Relaxed surfaces of Ca3Pb2O7 (Cmc21)

Miller indices refer to the conventional cell with roughly a = 19.9 Å, b = 5.7 Å, c = 5.9 Å. A slab's termination, or an adsorbate's site, needn't be the most stable one. Unless it was free, the lattice is the bulk crystal's, which may come from another functional.

A (110) slab (12 Ca, 28 O and 8 Pb atoms), relaxed in r2SCAN:
48
Lattice="5.978 0 0 0 10.3143 0 0 0 26.8569" pbc="T T F"
O 2.522 6.133 7.889
O 5.966 3.998 8.369
Ca 3.732 4.306 8.379
O 5.874 7.909 8.535
Pb 0.649 5.915 8.726
Ca 3.607 7.779 9.096
O 2.451 9.793 9.12
Pb 0.59 9.434 9.921
O 4.514 5.823 10.035
O 2.965 3.106 10.087
Ca 3.627 0.913 10.462
Ca 0.631 3.207 10.619
O 5.974 0.997 10.69
O 1.351 5.535 10.717
O 4.614 8.802 10.949
Pb 3.265 4.803 11.502
O 1.354 8.499 11.689
Ca 5.83 6.773 11.948
O 4.998 3.768 12.315
O 2.898 0.517 12.545
Pb 3.267 8.71 12.726
O 1.996 3.625 12.836
O 3.629 6.547 12.827
Ca 0.58 0.128 12.988
Ca 3.569 2.219 13.869
O 0.64 6.115 14.03
O 4.985 9.037 14.021
Pb 0.278 3.952 14.131
O 5.887 1.83 14.312
O 2.009 8.894 14.542
Ca 2.841 5.888 14.909
O 4.343 4.162 15.168
Pb 0.276 7.858 15.355
O 1.625 3.859 15.908
O 4.341 7.126 16.14
O 2.985 1.35 16.167
Ca 3.62 9.454 16.238
Ca 0.638 1.434 16.394
O 1.525 6.839 16.822
O 5.954 9.556 16.77
Pb 3.579 3.227 16.936
O 5.44 2.869 17.737
Ca 0.618 4.883 17.761
Pb 3.638 6.746 18.131
O 2.885 4.752 18.322
Ca 0.743 8.355 18.478
O 2.977 8.663 18.488
O 5.511 6.528 18.968

A (511) slab (24 Ca, 56 O and 16 Pb atoms), relaxed in r2SCAN with the first 37 atoms held:
96
Lattice="8.283 0 0 1.6383 14.3241 0 0 0 26.1542" pbc="T T F"
O 3.468 12.706 10.986
O 3.64 6.204 11.546
Ca 3.374 10.045 11.453
Pb 1.586 6.908 11.645
Ca 7.364 9.931 11.562
Pb 5.717 6.9 11.653
O 7.783 7.638 11.677
Pb 5.554 12.706 11.716
Pb 9.685 12.698 11.724
Ca 2.015 0.894 11.808
Ca 6.218 0.941 11.763
Ca 8.202 3.983 11.949
Ca 3.999 3.937 11.993
O 7.609 12.775 12.425
O 1.977 3.026 12.581
O 8.276 0.267 12.693
O 6.243 5.045 12.656
O 5.125 10.835 12.778
O 2.354 8.513 12.92
O 5.213 2.344 13.234
O 4.867 13.91 13.346
O 1.157 5.767 13.469
O 1.928 11.616 13.535
O 5.472 7.743 13.658
O 7.783 9.717 13.848
Ca 7.688 7.056 14.315
O 7.955 3.215 14.408
Ca 3.396 6.943 14.424
Pb 1.748 3.912 14.515
Pb 5.9 3.92 14.507
O 3.814 4.65 14.539
Pb 1.586 9.718 14.578
Pb 5.717 9.71 14.586
Ca 3.888 12.277 14.625
Ca 7.968 12.23 14.67
Ca 4.234 0.995 14.811
Ca 8.314 0.949 14.856
O 5.114 8.393 7.561
O 9.36 11.814 7.913
O 8.011 3.502 8.043
O 3.677 5.012 8.005
O 5.181 13.603 8.038
O 5.847 1.111 8.131
Ca 7.507 13.024 8.513
Ca 5.617 4.036 8.682
Ca 3.06 12.925 8.737
Ca 1.942 3.961 8.783
Pb 5.539 9.857 8.838
Pb 3.793 1.099 8.915
Ca 3.955 6.965 8.885
Pb 1.374 10.033 8.888
Pb 7.753 1.665 8.978
O 7.679 9.224 8.991
O 3.487 10.621 9.089
Ca 7.932 6.982 9.205
O 1.571 1.232 9.309
O 1.898 8.042 9.635
O 5.986 6.024 9.73
O 3.843 2.964 9.823
O 9.119 13.927 9.925
O 6.342 11.505 9.986
O 0.935 5.367 10.348
O 6.994 2.671 10.647
O 5.186 8.771 10.719
O 4.205 0.301 10.842
O 9.439 10.723 10.94
O 3.636 9.752 15.245
O 6.326 0.024 15.288
O 2.244 2.077 15.489
O 5.95 11.571 15.579
O 6.726 5.518 15.696
O 1.073 7.872 15.652
O 9.202 10.864 16.274
O 2.887 13.768 16.28
O 5.52 2.687 16.374
O 1.513 4.737 16.699
O 6.061 8.707 16.715
O 3.774 6.827 16.787
O 3.985 0.21 17.087
Pb 6.122 0.667 17.284
Ca 3.775 3.903 17.314
Ca 7.538 3.91 17.333
Pb 5.879 6.622 17.345
Pb 1.952 1.083 17.399
O 8.015 1.67 17.426
Pb 1.655 6.713 17.416
Ca 8.229 9.164 17.44
Ca 3.809 9.374 17.497
Ca 1.898 12.304 17.723
Ca 5.767 12.374 17.697
O 7.88 6.891 18.07
O 3.867 11.43 18.169
O 8.021 13.127 18.193
O 5.599 4.848 18.317
O 1.915 8.507 18.397
O 2.597 2.499 18.628

A (100) slab (12 Ca, 28 O and 8 Pb atoms), relaxed in r2SCAN:
48
Lattice="5.7334 0 0 0 5.978 0 0 0 33.0086" pbc="T T F"
O 0.781 2.957 7.551
O 4.952 5.946 7.551
Ca 1.281 0.764 7.809
Ca 4.453 3.753 7.809
O 3.222 2.16 8.959
O 2.512 5.149 8.959
Pb 4.278 0.346 9.516
Pb 1.455 3.335 9.516
O 0.397 1.429 10.036
O 5.337 4.418 10.036
O 3.561 0.702 11.549
O 2.172 3.691 11.549
Ca 4.406 2.954 11.558
Ca 1.327 5.943 11.558
O 0.36 1.475 13.054
O 5.374 4.464 13.054
Pb 4.292 0.339 13.58
Pb 1.441 3.328 13.58
O 3.189 2.128 14.138
O 2.544 5.117 14.138
Ca 1.388 0.745 15.385
Ca 4.345 3.734 15.385
O 4.953 0.023 15.591
O 0.78 3.012 15.591
O 2.087 0.023 17.418
O 3.647 3.012 17.418
Ca 4.255 0.745 17.624
Ca 1.479 3.734 17.624
O 0.322 2.128 18.871
O 5.411 5.117 18.871
Pb 1.426 0.339 19.428
Pb 4.308 3.328 19.428
O 3.226 1.475 19.955
O 2.507 4.464 19.955
O 0.695 0.702 21.46
Ca 1.539 2.954 21.451
O 5.039 3.691 21.46
Ca 4.194 5.943 21.451
O 3.263 1.429 22.972
O 2.47 4.418 22.972
Pb 1.412 0.346 23.493
Pb 4.322 3.335 23.493
O 0.355 2.16 24.05
O 5.378 5.149 24.05
Ca 4.147 0.764 25.199
Ca 1.586 3.753 25.199
O 3.648 2.957 25.458
O 2.086 5.946 25.458

A (112) slab (24 Ca, 56 O and 16 Pb atoms), relaxed in r2SCAN with the first 37 atoms held:
96
Lattice="10.3143 0 0 -3.187 12.5326 0 0 0 25.3875" pbc="T T F"
O 0.911 7.15 10.826
O 5.347 3.035 10.988
Ca 6.759 7.964 11.208
Ca -0.711 12.507 11.154
Pb 6.37 1.124 11.317
Ca 3.058 6.712 11.41
O -1.407 10.024 11.38
O 2.071 2.199 11.54
O 4.19 11.723 11.558
O 0.008 4.3 11.674
Pb -0.043 2.116 11.855
O 5.583 6.066 11.889
O 7.078 12.457 11.956
O 8.117 2.065 12.24
O 8.471 6.801 12.287
Ca 0.111 8.585 12.426
O 1.869 10.016 12.381
Ca 7.495 4.302 12.622
Pb 3.984 9.797 12.623
Ca 3.83 2.941 12.764
O 6.138 9.503 12.876
O 3.03 5.066 13.096
Pb -2.429 10.789 13.162
O 5.526 1.066 13.32
O -0.683 11.99 13.453
O 3.753 7.876 13.615
Ca 8.353 0.271 13.835
Ca 0.883 4.815 13.781
Pb 4.776 5.964 13.944
O 0.187 2.332 14.007
Ca 1.464 11.553 14.037
O 5.784 4.03 14.185
O 0.478 7.04 14.167
O -1.585 9.141 14.301
Pb -1.637 6.956 14.482
O 3.99 10.907 14.516
O 8.672 4.765 14.583
O 9.534 1.684 6.967
Ca 4.068 5.655 7.666
O 3.034 7.637 7.816
Pb 0.882 1.287 8.003
O 5.674 3.966 8.115
O 2.616 2.352 8.248
Ca 0.877 7.56 8.547
Ca 8.258 2.987 8.552
O 4.045 10.706 8.61
Pb 4.634 8.759 8.716
Ca 4.799 1.954 8.832
O 0.22 5.293 8.753
O 0.371 9.802 8.848
O 5.659 6.915 8.867
O -2.023 12.017 9.086
O 7.105 1.226 9.321
Pb -1.647 9.823 9.273
O -1.651 7.659 9.421
O 6.572 9.734 9.467
O -0.226 2.101 9.687
O 3.483 5.145 9.765
Ca 5.699 11.974 9.804
Ca 1.657 3.83 9.853
Pb 5.644 4.938 10.015
Ca 2.216 10.675 10.043
O 7.763 4.622 10.256
O 4.587 0.23 10.423
Pb -0.844 5.929 10.489
O 3.964 8.69 10.758
O 6.538 6.885 14.859
O 6.875 11.769 14.86
O 3.411 2.351 14.998
Ca 1.729 0.83 15.087
Ca 5.863 9.076 15.238
Pb 5.527 2.048 15.264
O 7.705 1.829 15.433
Ca 2.191 7.79 15.454
Pb 9.506 3.058 15.773
O 1.365 9.898 15.886
O 5.26 0.103 16.136
O 1.005 4.186 16.095
O 4.253 5.875 16.088
Ca 6.764 4.934 16.254
Ca -0.933 9.617 16.48
Pb 3.17 10.85 16.531
Ca 3.22 3.935 16.559
O -1.309 7.267 16.569
O 4.007 8.864 16.676
O -1.385 11.87 16.883
Pb 6.815 11.815 17.039
O 5.554 3.13 17.099
O 7.07 9.774 17.069
O 9.886 1.383 17.206
O 8.534 3.971 17.446
Ca -0.045 5.696 17.444
O 1.944 6.696 17.558
O 4.656 11.946 17.61
Ca 7.519 1.786 17.705
Pb 3.99 7.101 17.998

A (311) slab (18 Ca, 42 O and 12 Pb atoms), relaxed in r2SCAN with the first 27 atoms held:
72
Lattice="8.283 0 0 -2.3302 11.6916 0 0 0 26.2968" pbc="T T F"
O 4.338 5.677 11.18
Ca 1.904 1.047 11.347
Ca 5.983 1.013 11.402
O -0.056 2.249 11.773
O 1.484 7.072 11.785
Ca 5.872 9.743 11.912
Ca 1.669 9.709 11.967
O -0.827 5.111 12.084
O 3.961 0.274 12.195
O 3.141 3.149 12.384
Pb -0.582 7.245 12.503
Pb 3.57 7.251 12.493
Ca 1.39 4.606 12.89
Ca 5.38 4.523 13.023
O -0.353 9.318 12.978
O 4.867 11.464 12.995
O 5.625 7.491 13.163
O 5.798 2.328 13.696
Pb 7.885 1.612 13.843
O 2.883 8.817 13.778
O 1.656 0.905 13.92
Pb 3.732 1.606 13.853
O 3.141 5.697 13.98
O -0.056 6.639 14.523
O 0.369 3.481 14.687
Ca -0.315 10.508 14.909
Ca 3.888 10.542 14.854
O -0.535 11.001 7.594
Ca 8.052 0.221 8.334
Ca 3.739 0.092 8.36
O 5.591 8.778 8.353
O 3.173 7.136 8.689
O 3.569 11.148 8.716
O -0.862 5.463 9.017
Pb 3.497 9.111 8.993
O 7.482 2.08 9.071
Pb -0.82 9.531 9.051
Ca 5.556 6.646 9.385
O 1.284 9.582 9.541
O 3.172 1.801 9.565
Ca 1.12 6.539 9.584
Pb -0.649 3.766 10.199
O 1.607 4.446 10.342
O -1.585 11.07 10.313
Pb 3.569 3.693 10.372
O -1.154 7.956 10.513
O 5.559 3.258 10.881
O 3.833 9.008 11.121
O 1.793 11.541 15.247
Ca 5.969 7.405 15.434
Ca 1.866 7.512 15.437
O 5.719 4.847 15.461
O 3.501 2.865 15.711
O 6.085 9.632 15.736
O 7.52 0.873 15.941
Pb 3.663 5.035 15.929
Pb -0.35 5.048 16.154
Ca 1.297 2.327 16.517
Ca 5.857 2.46 16.518
O 3.936 7.13 16.527
O 1.761 5.356 16.705
O 1.799 0.069 17.196
O -0.935 6.786 17.183
O 3.71 10.487 17.201
Pb 5.772 10.972 17.338
O -0.56 3.407 17.383
Pb 1.689 11.352 17.409
O 1.367 9.228 17.524
O 4.668 1.382 18.163
Ca 3.752 8.533 18.164
Ca -0.555 8.436 18.371
O 5.806 9.44 18.802

A (001) slab (12 Ca, 28 O and 8 Pb atoms), relaxed in r2SCAN with the first 20 atoms held:
48
Lattice="5.7334 0 0 -2.8667 9.908 0 0 0 26.3221" pbc="T T F"
Ca 1.324 0 11.331
O -0.779 4.04 11.383
O 2.087 5.868 11.383
Pb 4.292 2.031 11.7
Pb 1.426 7.877 11.7
O 3.561 0 12.062
Ca 1.389 3.835 12.105
Ca -1.478 6.073 12.105
O 0.361 1.503 12.834
O 3.228 8.405 12.834
O 3.188 2.59 13.488
O 0.321 7.318 13.488
Ca 4.409 0 14.32
O 0.779 4.04 14.372
O 3.646 5.868 14.372
Pb 1.441 2.031 14.689
Pb -1.426 7.877 14.689
O 2.173 0 15.051
Ca 4.345 3.835 15.094
Ca 1.478 6.073 15.094
O 3.376 2.1 7.813
O 0.509 7.808 7.813
Ca 4.151 0 8.496
O 0.814 4.03 8.523
O 3.681 5.878 8.523
Pb 1.547 2.126 8.768
Pb -1.319 7.782 8.768
O 1.882 0 8.995
Ca 4.386 3.791 8.986
Ca 1.519 6.117 8.986
O -0.327 1.512 9.876
O 2.54 8.396 9.876
O 2.465 2.448 10.686
O -0.401 7.46 10.686
O -0.398 1.557 15.787
O 2.469 8.351 15.787
O 2.562 2.529 16.583
O -0.305 7.379 16.583
Ca 1.31 0 17.398
O -0.997 4.08 17.511
O 1.87 5.828 17.511
Pb 4.34 1.909 17.656
Pb 1.474 7.999 17.656
Ca 1.204 3.731 17.917
Ca -1.662 6.177 17.917
O 3.449 0 18.094
O 0.396 1.732 18.651
O 3.263 8.176 18.651

A (111) slab (18 Ca, 42 O and 12 Pb atoms), relaxed in r2SCAN with the first 27 atoms held:
72
Lattice="8.283 0 0 1.9843 10.1217 0 0 0 26.9888" pbc="T T F"
O 3.141 9.64 11.378
O 6.243 0.59 11.561
O 3.961 3.935 11.582
Ca 3.999 1.739 12.149
Ca 8.202 1.752 12.086
O 5.798 6.381 12.278
O 7.198 3.742 12.506
Pb 3.732 5.759 12.675
Pb 7.885 5.761 12.664
O 8.652 7.806 12.808
O 5.798 9.324 12.892
O 1.656 5.124 12.981
O 1.977 1.723 13.234
Pb 3.732 9.735 13.505
Pb 7.885 9.737 13.494
O 3.487 7.588 13.853
O 7.955 0.073 14.04
O 5.213 1.53 14.158
Ca 2.015 3.508 14.632
Ca 6.218 3.521 14.569
O 4.258 4.796 14.552
O 7.455 5.852 14.814
Ca 5.704 7.394 14.783
Ca 9.695 7.361 14.937
O 7.455 8.794 15.428
O 8.276 3.089 15.632
O 4.258 9.866 15.611
O 1.815 1.599 7.583
O 7.746 4.763 7.709
Ca 3.689 2.639 8.062
Ca 8.085 2.631 8.061
O 3.084 4.634 8.549
O 1.473 7.303 8.541
Pb 7.746 6.544 8.641
Pb 3.506 6.641 8.689
O 7.708 0.216 8.844
O 4.21 8.633 8.798
O 5.847 2.501 8.864
O 5.603 6.286 9.214
Pb 1.546 0.472 9.326
Pb 5.751 0.457 9.486
O 7.442 8.45 9.698
O 3.688 0.92 9.922
O 0.894 2.414 10.166
Ca 5.972 4.359 10.431
Ca 1.88 4.409 10.516
O 8.182 5.619 10.556
Ca 9.688 8.273 10.696
Ca 5.369 8.168 10.799
O 3.092 6.684 10.85
Ca 8.37 0.852 16.045
Ca 4.215 0.92 16.086
O 1.847 5.597 16.33
O 3.304 2.915 16.528
Pb 4.04 4.928 16.673
Pb 8.095 4.997 16.722
O 4.72 6.97 16.796
O 1.777 8.539 17.033
O 6.325 0.883 17.272
O 6.125 4.303 17.279
Pb 7.954 8.929 17.489
Pb 3.864 9.164 17.734
O 5.979 9.558 18.08
O 1.088 1.059 18.162
O 7.822 6.92 18.193
Ca 7.286 2.519 18.339
Ca 2.354 2.928 18.527
O 8.796 4.172 18.602
Ca 1.948 6.511 18.561
O 3.635 4.926 18.783
Ca 5.461 6.555 18.834
O 3.648 7.862 19.328

A (711) slab (30 Ca, 70 O and 20 Pb atoms), relaxed in r2SCAN with the first 52 atoms held:
120
Lattice="8.283 0 0 -2.6761 17.5475 0 0 0 28.6985" pbc="T T F"
Ca -0.919 6.874 11.77
O 0.553 13.924 11.843
O 6.243 1.874 12.053
O 2.537 16.663 12.183
Pb 1.402 9.578 12.381
Pb 5.554 9.587 12.375
Ca -0.427 12.104 12.839
O 2.354 5.254 12.879
Ca 3.653 12.05 12.875
O 1.157 2.455 12.973
O 5.125 7.567 13.117
O -0.674 9.539 13.085
O 5.472 4.373 13.481
Ca 1.558 15.075 13.518
O 5.279 17.331 13.483
O 1.631 11.288 13.646
Ca 5.637 15.022 13.555
Pb 1.748 0.454 13.702
Pb 5.9 0.463 13.696
O 3.814 1.178 13.846
Ca 7.688 3.589 14.018
O -0.5 6.29 13.991
O 1.928 8.214 13.991
O 3.615 14.027 13.986
Ca 3.396 3.459 14.107
O 4.867 10.509 14.179
O -0.402 16.007 14.389
O -1.431 13.248 14.519
Pb 1.586 6.172 14.711
Pb 5.717 6.162 14.718
O 6.668 1.839 15.215
Ca -0.315 8.635 15.212
Ca 3.888 8.688 15.175
O 2.795 16.587 15.309
O 3.64 6.124 15.422
O 1.157 4.152 15.454
O 1.503 0.958 15.818
O 1.31 13.916 15.82
Ca 1.669 11.607 15.891
Ca 5.872 11.66 15.855
O 5.946 7.873 15.983
Pb -0.744 14.596 16.032
Pb 3.386 14.586 16.038
O 5.452 15.31 16.183
O 3.814 2.875 16.327
O 6.243 4.799 16.328
O -0.353 10.612 16.323
Ca 7.71 0.044 16.443
Ca 3.72 0.173 16.354
O 0.899 7.093 16.516
O 3.913 12.592 16.726
O 2.883 9.833 16.856
O 5.005 5.889 7.606
O 1.069 9.279 8.373
O 5.155 11.074 8.83
Ca 3.976 4.413 8.889
Ca -0.443 4.307 8.99
Pb 5.506 7.216 9.042
O -0.661 6.59 9.08
Pb 1.354 7.387 9.109
Ca -0.811 10.327 9.204
O -0.762 12.771 9.172
O 5.893 3.295 9.393
O 1.869 5.323 9.439
O 3.486 7.947 9.417
O 1.453 15.053 9.415
Ca 3.104 10.183 9.452
O 0.876 2.654 9.855
Pb 5.477 12.76 9.962
Pb 1.178 13.034 10.026
O 6.314 8.69 10.457
O 3.292 12.895 10.545
Ca -0.54 15.478 10.529
Ca 3.311 15.26 10.642
O 5.045 5.839 10.669
O 0.897 10.986 10.687
O 5.559 14.761 10.769
O 3.604 3.21 11.124
O 1.156 7.768 11.231
Ca 0.024 1.19 11.282
Pb 1.595 3.973 11.331
Ca 3.976 0.997 11.391
Pb 5.696 3.89 11.405
O -0.498 4.613 11.497
O -0.694 17.471 11.529
O 3.479 9.76 11.671
Ca 3.383 7.053 11.751
O 5.853 11.739 11.782
Pb 5.834 2.745 17.139
Pb 1.827 2.65 17.166
Ca 0.017 5.09 17.348
O -0.003 15.937 17.44
O 5.645 0.645 17.523
Ca 3.915 5.272 17.728
O -1.199 13.046 17.669
O -0.321 2.701 17.794
O 5.583 10.484 17.967
Ca 1.885 8.258 18.179
Ca 5.817 8.295 18.226
O 3.211 15.086 18.169
O 2.777 1.1 18.305
Pb -0.557 11.017 18.346
O 1.913 4.372 18.352
Pb 3.578 11.295 18.392
O 3.87 7.336 18.537
O 1.401 11.932 18.484
Ca 5.391 14.198 18.811
O 5.364 17.203 18.847
O 5.099 3.636 18.879
O -0.248 9.025 18.914
Ca 0.934 14.292 18.878
Pb 3.208 16.996 19.271
Pb -0.734 16.95 19.544
O 4.245 12.506 19.834
Ca -0.27 1.771 19.949
O -1.094 14.971 19.931
O 1.361 16.346 19.975
Ca 3.921 2.046 20.086
O 5.958 1.131 20.51
O 1.75 1.122 20.749

A (113) slab (36 Ca, 84 O and 24 Pb atoms), relaxed in r2SCAN with the first 54 atoms held:
144
Lattice="10.3143 0 0 -4.7804 17.5706 0 0 0 27.6421" pbc="T T F"
O 4.623 1.77 11.822
Ca 3.058 8.324 11.782
Ca 0.643 17.19 11.812
O 5.347 4.625 11.915
O 1.869 11.737 12.249
O 0.008 5.979 12.405
O 5.583 7.757 12.353
Ca 2.476 1.624 12.537
Pb 6.37 2.785 12.526
Ca 0.111 10.329 12.508
Pb 3.984 11.556 12.521
O 2.071 3.882 12.586
O -1.844 8.543 12.637
O 2.339 15.419 12.642
O 6.138 11.303 12.815
Pb -0.043 3.846 12.91
Pb -2.429 12.618 12.905
O -0.683 13.848 13.013
O 7.377 0.909 13.053
O -3 16.773 13.131
O -0.049 1.694 13.338
O 8.117 3.853 13.298
Ca 7.495 6.122 13.341
Ca 5.166 14.71 13.27
Ca 3.83 4.798 13.685
O 3.03 6.949 13.695
Ca 1.464 13.503 13.656
O 3.753 9.804 13.789
O 0.276 16.915 14.123
O 3.99 12.936 14.226
O -1.585 11.158 14.278
Ca 0.883 6.803 14.411
Pb 4.776 7.964 14.4
Ca -1.483 15.507 14.381
Pb 2.39 16.735 14.395
O 5.526 3.028 14.515
O 0.478 9.061 14.46
O -3.437 13.722 14.511
O 4.544 16.482 14.689
Pb 0.758 0.226 14.779
Pb -1.637 9.025 14.784
O 2.504 1.457 14.887
O 5.784 6.088 14.927
O 0.187 4.381 15.005
Ca 8.353 2.319 15.144
O -1.643 6.873 15.211
O 6.524 9.032 15.172
Ca 5.902 11.301 15.215
Ca 4.651 1.111 15.53
Ca 2.236 9.977 15.559
O 1.436 12.128 15.569
O 2.16 14.983 15.662
O 3.463 4.524 15.997
O 7.177 0.545 16.1
O 1.416 0.85 7.75
O 3.058 8.744 8.073
O 8.847 2.347 8.205
Ca 4.152 6.799 8.216
O 5.197 1.551 8.462
O 4.152 11.963 8.46
Ca 0.892 8.757 8.844
Pb 4.634 9.989 8.811
Ca 3.279 0.522 8.881
Pb 7.163 1.376 8.877
O 5.763 5.187 8.918
O 0.516 10.983 8.873
O -2.058 13.081 8.857
Pb 0.692 2.199 9.046
Pb -1.551 11.093 9.21
O 5.622 8.155 9.338
O 2.502 3.263 9.364
O -0.032 6.274 9.388
Ca 8.356 4.593 9.513
O 6.587 10.828 9.453
Ca 6 12.963 9.541
O -1.524 8.992 9.62
Ca 2.27 12.023 9.815
Ca 4.685 3.412 9.897
O 1.494 14.218 9.947
O 2.541 17.293 10.205
O 3.433 6.428 10.336
O 7.158 2.747 10.498
Ca -0.763 13.999 10.494
O -1.188 16.368 10.452
O -0.268 3.277 10.634
Ca 1.615 5.11 10.566
O 1.318 0.741 10.65
Pb 5.61 6.385 10.684
Pb 3.128 15.183 10.696
O 3.877 10.239 10.823
O 7.73 6.169 11.016
Pb -0.812 7.441 10.997
O 0.966 8.649 11.145
Pb -3.222 16.261 11.104
O 4.252 13.391 11.183
Ca 6.802 9.458 11.304
O -1.387 11.64 11.315
O 4.915 16.223 11.286
O -3.225 14.172 11.39
Ca 9.113 0.941 11.553
O -3.108 16.305 16.146
O -0.241 1.388 16.294
Ca 1.7 3.139 16.313
Pb 5.592 4.326 16.307
Ca -0.738 11.856 16.305
Pb 3.155 13.153 16.298
O 7.74 4.11 16.472
O 4.08 8.246 16.589
Pb -3.255 14.162 16.637
O -1.136 14.233 16.555
Pb -0.788 5.445 16.656
O 4.155 11.268 16.657
O 1.037 6.643 16.794
O -1.524 9.571 16.835
O -3.02 12.045 16.803
Ca 6.777 7.53 17.073
O 4.99 14.246 17.216
Ca 4.248 16.534 17.197
Ca 3.248 6.274 17.325
O 5.324 2.485 17.451
Ca 0.81 15.228 17.554
O -0.232 17.309 17.568
Ca -0.073 8.329 17.949
O 1.892 9.569 17.925
O 5.581 5.67 17.953
Pb 6.4 0.815 18.14
Ca -2.434 17.513 18.077
O -0.329 3.972 18.176
O -1.725 6.585 18.204
Pb 4.071 9.769 18.179
O 1.861 2.063 18.284
O 2.311 13.388 18.252
Pb -0.227 1.833 18.491
O 6.173 9.356 18.496
O 2.409 16.535 18.567
Ca 7.616 4.428 18.741
Pb -2.769 11.004 18.665
O -4.668 17.347 18.752
O -0.706 11.119 18.875
O 7.974 2.108 18.99
Ca 1.462 11.46 19.113
Ca 4.532 13.09 19.261
O 6.602 12.551 19.589
O 3.624 11.085 19.725

A (010) slab (24 Ca, 56 O and 16 Pb atoms), relaxed in r2SCAN:
96
Lattice="5.978 0 0 0 19.8159 0 0 0 25.8438" pbc="T T F"
O 5.88 0 7.764
O 2.449 1.962 7.775
O 1.37 8.185 7.762
O 1.37 11.631 7.762
O 2.449 17.854 7.775
O 2.994 5.801 8.132
O 2.994 14.015 8.132
Ca 3.6 0 8.302
Ca 0.697 6.082 8.407
Ca 0.697 13.734 8.407
Pb 0.584 1.874 8.633
Ca 3.652 3.729 8.644
Ca 0.213 9.908 8.561
Ca 3.652 16.087 8.644
Pb 0.584 17.942 8.633
Pb 3.202 7.828 8.677
Pb 3.202 11.988 8.677
O 0.029 3.928 8.849
O 0.029 15.888 8.849
O 3.855 9.908 9.044
O 5.101 7.307 9.64
O 5.101 12.509 9.64
O 4.605 1.564 9.77
O 4.605 18.252 9.77
O 1.359 1.552 10.605
O 2.216 7.485 10.571
O 2.216 12.331 10.571
O 1.359 18.264 10.605
O 2.942 4.023 10.769
O 0.691 9.908 10.799
O 2.942 15.793 10.769
Ca 0.645 3.76 11.344
Ca 0.645 16.056 11.344
Ca 5.863 0 11.412
Pb 3.292 2.029 11.495
Pb 0.303 7.869 11.477
Pb 0.303 11.947 11.477
Pb 3.292 17.787 11.495
Ca 3.679 6.022 11.571
Ca 2.962 9.908 11.553
Ca 3.679 13.794 11.571
O 0.009 5.83 12.057
O 0.009 13.986 12.057
O 3.646 0 12.235
O 4.441 8.385 12.526
O 4.441 11.431 12.526
O 5.011 2.689 12.645
O 5.011 17.127 12.645
O 2.022 2.689 13.199
O 2.022 17.127 13.199
O 1.452 8.385 13.318
O 1.452 11.431 13.318
O 0.657 0 13.609
O 2.998 5.83 13.787
O 2.998 13.986 13.787
Pb 0.303 2.029 14.349
Ca 0.69 6.022 14.273
Ca 5.951 9.908 14.291
Ca 0.69 13.794 14.273
Pb 0.303 17.787 14.349
Ca 2.874 0 14.432
Pb 3.292 7.869 14.366
Pb 3.292 11.947 14.366
Ca 3.634 3.76 14.5
Ca 3.634 16.056 14.5
O 3.68 9.908 15.045
O 5.931 4.023 15.075
O 5.931 15.793 15.075
O 4.348 1.552 15.239
O 4.348 18.264 15.239
O 5.205 7.485 15.273
O 5.205 12.331 15.273
O 1.616 1.564 16.074
O 1.616 18.252 16.074
O 2.112 7.307 16.204
O 2.112 12.509 16.204
O 0.866 9.908 16.799
O 3.018 3.928 16.995
O 3.018 15.888 16.995
Pb 3.573 1.874 17.21
Ca 0.663 3.729 17.2
Pb 0.213 7.828 17.167
Pb 0.213 11.988 17.167
Ca 0.663 16.087 17.2
Pb 3.573 17.942 17.21
Ca 3.202 9.908 17.283
Ca 3.686 6.082 17.437
Ca 3.686 13.734 17.437
Ca 0.611 0 17.542
O 0.005 5.801 17.712
O 0.005 14.015 17.712
O 2.891 0 18.08
O 5.438 1.962 18.069
O 4.359 8.185 18.082
O 4.359 11.631 18.082
O 5.438 17.854 18.069
